Relaxed structures: Fm-3m HfN(100) on Fm-3m Au(100)

4 cells of HfN(100) on 5 of Au(100), with [01-1] along [01-3]; the film is strained by +1.8% and +1.8% in the plane and −0.4% along its normal. The learned potential PET-MAD placed the film on the substrate, for up to three pairs of terminations. DFT then relaxed up to 6 Å on each side of the interface, with the rest of the substrate held and the rest of the film rigid, and the same atoms of each slab alone.

The strained slab of Fm-3m HfN(100) alone (24 Hf and 24 N atoms), relaxed in r2SCAN+rVV10:
48
Lattice="2.9074 5.8147 0 -5.8147 2.9074 0 0 0 25.6" pbc="T T F"
N -0.694 2.231 7.143
N -3.602 3.684 7.143
N 0.759 5.138 7.143
N -2.148 6.592 7.143
Hf -2.875 1.504 7.316
Hf -5.782 2.958 7.316
Hf -1.421 4.411 7.316
Hf -4.328 5.865 7.316
N -2.874 1.504 9.404
N -5.782 2.958 9.404
N -1.421 4.412 9.404
N -4.328 5.865 9.404
Hf -0.694 2.231 9.481
Hf -3.601 3.685 9.481
Hf 0.76 5.138 9.481
Hf -2.148 6.592 9.481
Hf -2.874 1.504 11.642
Hf -5.781 2.958 11.642
Hf -1.42 4.412 11.642
Hf -4.328 5.866 11.642
N -0.693 2.231 11.73
N -3.601 3.685 11.73
N 0.76 5.139 11.73
N -2.147 6.593 11.73
N -2.874 1.505 13.916
Hf -0.693 2.232 13.916
N -5.781 2.958 13.916
Hf -3.601 3.685 13.916
N -1.42 4.412 13.916
Hf 0.76 5.139 13.916
N -4.327 5.866 13.916
Hf -2.147 6.593 13.916
Hf -2.873 1.505 16.156
N -0.691 2.231 16.182
Hf -5.78 2.959 16.156
N -3.599 3.684 16.182
Hf -1.419 4.412 16.156
N 0.762 5.138 16.182
Hf -4.326 5.866 16.156
N -2.145 6.592 16.182
Hf -0.691 2.231 18.302
Hf -3.598 3.685 18.302
Hf 0.763 5.139 18.302
Hf -2.145 6.592 18.302
N -2.871 1.504 18.485
N -5.778 2.957 18.485
N -1.417 4.411 18.485
N -4.324 5.865 18.485
